Relaxed structures: Immm Na2PtO2(011) on I4/mmm Ba4Sb2O(001)

7 cells of Na2PtO2(011) on 4 of Ba4Sb2O(001), with [01-1] along [010]; the film is strained by +1.0% and −4.3% in the plane and +1.5% along its normal. The learned potential PET-MAD placed the film on the substrate, for up to three pairs of terminations. DFT then relaxed up to 6 Å on each side of the interface, with the rest of the substrate held and the rest of the film rigid, and the same atoms of each slab alone.

The interface (48 Ba, 70 Na, 82 O, 35 Pt and 24 Sb atoms), relaxed in r2SCAN+rVV10:
259
Lattice="-10.5025 0 0 -5.2513 -10.5025 0 0 0 60.48" pbc="T T F"
Ba -10.503 -10.499 7.391
Ba -5.252 -10.499 7.391
Ba -10.503 -5.248 7.391
Ba -5.251 -5.248 7.391
Sb -13.127 -7.876 7.957
Sb -7.876 -7.876 7.957
Sb -7.876 -2.625 7.957
Sb -2.625 -2.625 7.957
O -15.748 -10.5 10.026
O -10.497 -10.5 10.026
O -10.497 -5.249 10.026
O -5.246 -5.249 10.026
Ba -10.5 -7.874 10.377
Ba -5.248 -7.874 10.377
Ba -7.879 -5.251 10.375
Ba -2.628 -5.251 10.375
Ba -10.5 -2.623 10.377
Ba -5.249 -2.623 10.377
Ba -7.879 0 10.375
Ba -2.628 0 10.375
Sb -13.128 -7.877 13.012
Sb -7.877 -7.877 13.012
Sb -7.877 -2.626 13.012
Sb -2.626 -2.626 13.012
Ba -10.502 -5.251 13.612
Ba -5.251 -5.251 13.612
Ba -5.251 0 13.612
Ba 0 0 13.612
Ba -13.128 -7.877 16.511
Ba -7.877 -7.877 16.511
Ba -7.877 -2.626 16.511
Ba -2.626 -2.626 16.511
Sb -10.502 -5.251 17.111
Sb -5.251 -5.251 17.111
Sb -5.251 0 17.111
Sb 0 0 17.111
O -13.128 -7.877 19.619
Ba -10.502 -7.877 19.619
O -7.877 -7.877 19.619
Ba -5.251 -7.877 19.619
Ba -7.877 -5.251 19.619
Ba -2.626 -5.251 19.619
Ba -10.502 -2.626 19.619
O -7.877 -2.626 19.619
Ba -5.251 -2.626 19.619
O -2.626 -2.626 19.619
Ba -7.877 0 19.619
Ba -2.626 0 19.619
Sb -10.502 -5.251 22.127
Sb -5.251 -5.251 22.127
Sb -5.251 0 22.127
Sb 0 0 22.127
Ba -13.128 -7.877 22.727
Ba -7.877 -7.877 22.727
Ba -7.877 -2.626 22.727
Ba -2.626 -2.626 22.727
Ba -10.502 -5.251 25.626
Ba -5.251 -5.251 25.626
Ba -5.251 0 25.626
Ba 0 0 25.626
Sb -13.128 -7.877 26.226
Sb -7.877 -7.877 26.226
Sb -7.877 -2.626 26.226
Sb -2.626 -2.626 26.226
O -15.73 -10.499 28.417
O -5.231 -5.26 28.447
O -10.494 -5.244 28.511
O -5.247 -0.005 28.526
Ba -7.859 -10.5 28.677
Ba -10.501 -7.875 28.679
Ba -5.243 -7.882 28.655
Ba -7.86 -5.258 28.683
Ba -13.117 -5.241 28.697
Ba -10.497 -2.614 28.675
Ba -5.247 -2.637 28.68
Ba -7.869 -0.008 28.7
Sb -7.874 -7.895 31.169
Sb -7.872 -2.683 31.233
Sb -2.622 -2.564 31.211
Sb -13.128 -7.87 31.254
Ba -5.153 -5.351 32.044
Ba -10.404 -5.184 31.971
Ba -5.159 -0.035 31.954
Ba -15.661 -10.442 32.091
Na -12.729 -9.166 34.046
Na -12.743 -6.367 34.031
Na -7.548 -4.648 34.014
Na -2.327 -0.329 34.016
Na -7.477 -7.768 34.053
Na -2.223 -3.221 34.061
Na -7.472 -1.808 34.063
O -5.855 -9.312 34.537
O -5.856 -6.214 34.521
O -11.107 -4.78 34.526
O -5.856 -0.245 34.538
O -11.124 -1.718 34.644
O -5.885 -3.28 34.707
O -11.139 -7.756 34.755
Pt -4.688 -7.761 35.239
Pt -9.918 -9.256 35.31
Pt -9.915 -6.26 35.306
Pt -4.662 -4.756 35.312
Pt -9.937 -3.251 35.277
Pt -4.681 -1.762 35.3
Pt -9.909 -0.258 35.318
O -3.464 -6.289 35.933
O -8.697 -4.739 35.924
O -3.438 -0.266 35.93
O -13.973 -9.229 35.951
O -8.729 -7.758 36.001
O -3.483 -3.251 36
O -8.734 -1.772 35.991
Na -7.079 -9.265 36.635
Na -7.08 -6.247 36.626
Na -12.334 -4.769 36.627
Na -7.083 -0.25 36.632
Na -12.357 -7.758 36.709
Na -7.099 -3.255 36.694
Na -1.838 -1.76 36.674
Na -14.621 -9.257 38.133
Na -4.12 -6.26 38.122
Na -9.37 -4.759 38.112
Na -4.117 -0.257 38.112
Na -9.36 -7.761 38.156
Na -4.113 -3.253 38.157
Na -9.367 -1.763 38.154
O -7.779 -9.262 38.846
O -7.778 -6.256 38.842
O -2.527 -4.76 38.841
O -7.779 -0.256 38.842
O -13.044 -7.759 38.871
O -7.789 -3.26 38.866
O -2.534 -1.756 38.859
Pt -11.805 -9.258 39.462
Pt -6.554 -7.758 39.462
Pt -11.805 -6.258 39.462
Pt -6.554 -4.757 39.462
Pt -11.805 -3.257 39.462
Pt -6.554 -1.756 39.462
Pt -1.302 -0.256 39.462
O -5.333 -9.267 40.079
O -10.585 -7.767 40.079
O -5.333 -6.266 40.079
O -10.585 -4.766 40.079
O -5.333 -3.266 40.079
O -10.585 -1.765 40.079
O -5.333 -0.265 40.079
Na -9.034 -9.263 40.806
Na -14.286 -7.763 40.806
Na -9.034 -6.262 40.806
Na -3.783 -4.762 40.806
Na -9.035 -3.261 40.806
Na -3.783 -1.761 40.806
Na -9.034 -0.261 40.806
Na -6.073 -9.257 42.264
Na -11.324 -7.756 42.264
Na -6.073 -6.256 42.264
Na -11.324 -4.756 42.264
Na -6.073 -3.255 42.264
Na -11.324 -1.755 42.264
Na -6.073 -0.255 42.264
O -9.776 -9.252 42.988
O -4.525 -7.751 42.988
O -9.776 -6.251 42.988
O -4.525 -4.75 42.988
O -9.776 -3.25 42.988
O -4.525 -1.75 42.988
O -9.776 -0.249 42.988
Pt -13.807 -9.258 43.605
Pt -8.556 -7.758 43.605
Pt -3.305 -6.258 43.605
Pt -8.556 -4.757 43.605
Pt -3.305 -3.257 43.605
Pt -8.556 -1.756 43.605
Pt -3.305 -0.256 43.605
O -7.336 -9.267 44.222
O -12.587 -7.767 44.222
O -7.336 -6.266 44.222
O -12.587 -4.766 44.222
O -7.336 -3.266 44.222
O -2.085 -1.765 44.222
O -7.336 -0.265 44.222
Na -11.037 -9.263 44.949
Na -5.786 -7.763 44.949
Na -11.037 -6.262 44.949
Na -5.786 -4.762 44.949
Na -11.037 -3.261 44.949
Na -5.786 -1.761 44.949
Na -0.535 -0.261 44.949
Na -8.075 -9.257 46.407
Na -13.326 -7.756 46.407
Na -8.075 -6.256 46.407
Na -2.824 -4.756 46.407
Na -8.075 -3.255 46.407
Na -2.824 -1.755 46.407
Na -8.075 -0.255 46.407
O -11.779 -9.252 47.131
O -6.527 -7.751 47.131
O -11.779 -6.251 47.131
O -6.527 -4.75 47.131
O -11.779 -3.25 47.131
O -6.527 -1.75 47.131
O -1.276 -0.249 47.131
Pt -5.307 -9.258 47.748
Pt -10.559 -7.758 47.748
Pt -5.307 -6.258 47.748
Pt -10.559 -4.757 47.748
Pt -5.307 -3.257 47.748
Pt -10.559 -1.756 47.748
Pt -5.307 -0.256 47.748
O -9.338 -9.267 48.365
O -4.087 -7.767 48.365
O -9.338 -6.266 48.365
O -4.087 -4.766 48.365
O -9.338 -3.266 48.365
O -4.087 -1.765 48.365
O -9.338 -0.265 48.365
Na -13.001 -9.267 49.084
Na -7.75 -7.767 49.084
Na -13.001 -6.266 49.084
Na -7.75 -4.766 49.084
Na -2.498 -3.266 49.084
Na -7.75 -1.765 49.084
Na -2.498 -0.265 49.084
Na -10.015 -9.265 50.526
Na -4.763 -7.765 50.526
Na -10.015 -6.265 50.526
Na -4.763 -4.764 50.526
Na -10.015 -3.264 50.526
Na -4.763 -1.764 50.526
Na -10.015 -0.263 50.526
O -13.678 -9.264 51.263
O -8.427 -7.764 51.263
O -3.175 -6.264 51.263
O -8.427 -4.763 51.263
O -3.175 -3.263 51.263
O -8.427 -1.763 51.263
O -3.175 -0.262 51.263
Pt -7.194 -9.264 51.884
Pt -12.445 -7.764 51.884
Pt -7.194 -6.263 51.884
Pt -12.445 -4.763 51.884
Pt -7.194 -3.263 51.884
Pt -1.943 -1.762 51.884
Pt -7.194 -0.262 51.884
O -11.23 -9.264 52.518
O -5.979 -7.764 52.518
O -11.23 -6.263 52.518
O -5.979 -4.763 52.518
O -11.23 -3.263 52.518
O -5.979 -1.762 52.518
O -0.728 -0.262 52.518
Na -14.954 -9.264 53.126
Na -9.702 -7.764 53.126
Na -4.451 -6.264 53.126
Na -9.702 -4.763 53.126
Na -4.451 -3.263 53.126
Na -9.702 -1.763 53.126
Na -4.451 -0.262 53.126

The strained slab of Immm Na2PtO2(011) alone (70 Na, 70 O and 35 Pt atoms), relaxed in r2SCAN+rVV10:
175
Lattice="-10.5025 0 0 -5.2513 -10.5025 0 0 0 33.6" pbc="T T F"
Na -12.62 -9.264 7.288
Na -7.369 -7.764 7.288
Na -12.62 -6.263 7.287
Na -7.368 -4.763 7.287
Na -2.117 -3.262 7.287
Na -7.369 -1.762 7.288
Na -2.117 -0.262 7.287
O -5.843 -9.264 7.876
O -11.094 -7.763 7.876
O -5.842 -6.263 7.876
O -11.094 -4.763 7.876
O -5.843 -3.262 7.876
O -11.094 -1.762 7.876
O -5.842 -0.262 7.876
Pt -9.87 -9.264 8.497
Pt -4.619 -7.763 8.496
Pt -9.87 -6.263 8.496
Pt -4.619 -4.762 8.496
Pt -9.87 -3.262 8.496
Pt -4.619 -1.762 8.496
Pt -9.87 -0.261 8.497
O -13.896 -9.264 9.135
O -8.644 -7.763 9.135
O -3.393 -6.263 9.135
O -8.644 -4.763 9.135
O -3.393 -3.262 9.135
O -8.644 -1.762 9.135
O -3.393 -0.262 9.135
Na -7.048 -9.264 9.883
Na -12.3 -7.763 9.883
Na -7.048 -6.262 9.883
Na -12.3 -4.763 9.883
Na -7.048 -3.262 9.883
Na -1.797 -1.762 9.883
Na -7.049 -0.261 9.883
Na -14.579 -9.26 11.312
Na -9.327 -7.76 11.312
Na -4.076 -6.259 11.312
Na -9.327 -4.759 11.312
Na -4.076 -3.258 11.312
Na -9.327 -1.758 11.312
Na -4.076 -0.258 11.312
O -7.747 -9.259 12.055
O -12.998 -7.759 12.055
O -7.747 -6.258 12.055
O -2.495 -4.758 12.055
O -7.747 -3.258 12.055
O -2.495 -1.757 12.055
O -7.747 -0.257 12.055
Pt -11.762 -9.258 12.652
Pt -6.511 -7.758 12.652
Pt -11.762 -6.257 12.652
Pt -6.511 -4.757 12.652
Pt -11.762 -3.256 12.652
Pt -6.511 -1.756 12.652
Pt -1.259 -0.256 12.652
O -5.29 -9.267 13.268
O -10.542 -7.766 13.268
O -5.29 -6.266 13.268
O -10.541 -4.766 13.268
O -5.29 -3.265 13.268
O -10.542 -1.765 13.268
O -5.29 -0.265 13.268
Na -8.991 -9.263 13.995
Na -14.243 -7.762 13.995
Na -8.991 -6.262 13.995
Na -3.74 -4.761 13.995
Na -8.991 -3.261 13.995
Na -3.74 -1.761 13.995
Na -8.991 -0.26 13.995
Na -6.029 -9.256 15.454
Na -11.281 -7.756 15.454
Na -6.029 -6.256 15.454
Na -11.281 -4.755 15.454
Na -6.029 -3.255 15.454
Na -11.281 -1.754 15.454
Na -6.03 -0.254 15.454
O -9.733 -9.251 16.177
O -4.482 -7.751 16.177
O -9.733 -6.25 16.177
O -4.482 -4.75 16.177
O -9.733 -3.25 16.177
O -4.482 -1.749 16.177
O -9.733 -0.249 16.177
Pt -13.764 -9.258 16.795
Pt -8.513 -7.758 16.795
Pt -3.262 -6.257 16.795
Pt -8.513 -4.757 16.795
Pt -3.262 -3.256 16.795
Pt -8.513 -1.756 16.795
Pt -3.262 -0.256 16.795
O -7.293 -9.267 17.411
O -12.544 -7.766 17.411
O -7.293 -6.266 17.411
O -12.544 -4.766 17.411
O -7.293 -3.265 17.411
O -2.042 -1.765 17.411
O -7.293 -0.265 17.411
Na -10.994 -9.263 18.138
Na -5.743 -7.762 18.138
Na -10.994 -6.262 18.138
Na -5.743 -4.761 18.138
Na -10.994 -3.261 18.138
Na -5.743 -1.761 18.138
Na -0.491 -0.26 18.138
Na -8.032 -9.256 19.597
Na -13.283 -7.756 19.597
Na -8.032 -6.256 19.597
Na -2.781 -4.755 19.597
Na -8.032 -3.255 19.597
Na -2.781 -1.754 19.597
Na -8.032 -0.254 19.597
O -11.736 -9.251 20.32
O -6.484 -7.751 20.32
O -11.736 -6.25 20.32
O -6.484 -4.75 20.32
O -11.736 -3.25 20.32
O -6.484 -1.749 20.32
O -1.233 -0.249 20.32
Pt -5.264 -9.258 20.938
Pt -10.516 -7.758 20.938
Pt -5.264 -6.257 20.938
Pt -10.516 -4.757 20.938
Pt -5.264 -3.256 20.938
Pt -10.516 -1.756 20.938
Pt -5.264 -0.256 20.938
O -9.295 -9.267 21.554
O -4.044 -7.766 21.554
O -9.295 -6.266 21.554
O -4.044 -4.766 21.554
O -9.295 -3.265 21.554
O -4.044 -1.765 21.554
O -9.295 -0.265 21.554
Na -12.958 -9.267 22.273
Na -7.707 -7.766 22.273
Na -12.958 -6.266 22.273
Na -7.707 -4.766 22.273
Na -2.455 -3.265 22.273
Na -7.707 -1.765 22.273
Na -2.455 -0.265 22.273
Na -9.972 -9.265 23.716
Na -4.72 -7.765 23.716
Na -9.972 -6.264 23.716
Na -4.72 -4.764 23.716
Na -9.972 -3.264 23.716
Na -4.72 -1.763 23.716
Na -9.972 -0.263 23.716
O -13.635 -9.264 24.453
O -8.383 -7.764 24.453
O -3.132 -6.263 24.453
O -8.383 -4.763 24.453
O -3.132 -3.263 24.453
O -8.383 -1.762 24.453
O -3.132 -0.262 24.453
Pt -7.151 -9.264 25.073
Pt -12.402 -7.763 25.073
Pt -7.151 -6.263 25.073
Pt -12.402 -4.763 25.073
Pt -7.151 -3.262 25.073
Pt -1.9 -1.762 25.073
Pt -7.151 -0.262 25.073
O -11.187 -9.264 25.707
O -5.936 -7.763 25.707
O -11.187 -6.263 25.707
O -5.936 -4.763 25.707
O -11.187 -3.262 25.707
O -5.936 -1.762 25.707
O -0.685 -0.262 25.707
Na -14.911 -9.264 26.315
Na -9.659 -7.764 26.315
Na -4.408 -6.263 26.315
Na -9.659 -4.763 26.315
Na -4.408 -3.263 26.315
Na -9.659 -1.762 26.315
Na -4.408 -0.262 26.315
